Relaxed point defects in AgLuO2 (R-3m)

Each is one defect in a periodic cell, named by the atoms that it adds and removes. Nearby atoms may have rearranged, and its site needn't be the most stable one. Unless it was free, the lattice is the bulk crystal's, which may come from another functional.

One O vacancy (Ag16Lu16O31), relaxed in r2SCAN:
63
Lattice="6.7997 -3.9258 -6.2336 0 7.8516 -6.2336 0 0 18.7008" pbc="T T T"
Ag 5.137 -1.024 -6.227
Ag 1.682 4.96 -6.227
O 5.087 -0.952 -4.159
O 3.385 1.954 -4.156
O 1.719 4.881 -4.159
Lu 5.086 0.998 -3.121
Lu 3.407 3.906 -3.121
Lu 1.671 0.965 -3.046
O 5.163 -2.981 -2.146
O 3.411 -0.011 -2.059
O 1.696 2.96 -2.059
O 5.112 2.951 -2.065
O 0 5.961 -2.146
Ag 5.154 -2.975 -0.046
Ag 3.345 -0.011 0.007
Ag 1.663 2.902 0.007
Ag 5.12 2.956 0.013
Ag 0 5.951 -0.046
Ag 0 0 0.502
O 5.098 -2.943 2.041
O 0 5.887 2.041
O 3.432 -0.003 2.074
O 5.103 2.946 2.085
O 1.713 2.974 2.074
Lu 1.768 -1.021 3.097
Lu 5.121 -0.977 3.113
Lu 0 2.042 3.097
Lu 3.402 1.964 3.105
Lu 1.714 4.923 3.113
O 1.637 0.945 4.088
O 3.398 -1.962 4.16
O 5.085 0.977 4.175
O 0 3.923 4.16
O 3.388 3.915 4.175
Ag 3.409 -1.968 6.24
Ag 1.646 0.95 6.187
Ag 5.118 1.035 6.24
Ag 0 3.936 6.24
Ag 3.455 3.915 6.24
O 3.415 -1.972 8.311
O 1.702 0.982 8.275
O 5.081 0.956 8.308
O 0 3.943 8.311
O 3.368 3.922 8.308
Lu 0 0 9.325
Lu 3.393 -0.02 9.346
Lu 1.679 2.948 9.346
Lu 5.032 2.905 9.33
Lu 5.129 -2.961 9.421
Lu 0 5.923 9.421
O 1.688 -0.975 10.402
O 5.103 -0.966 10.408
O 0 1.949 10.402
O 3.402 1.964 10.393
O 1.715 4.903 10.408
Ag 1.68 -0.97 12.48
Ag 0 1.94 12.48
Ag 3.391 1.958 12.474
O 1.696 -0.979 14.552
O 0 1.959 14.552
Lu 3.398 -1.962 15.572
Lu 0 3.923 15.572
O 0 0 16.697
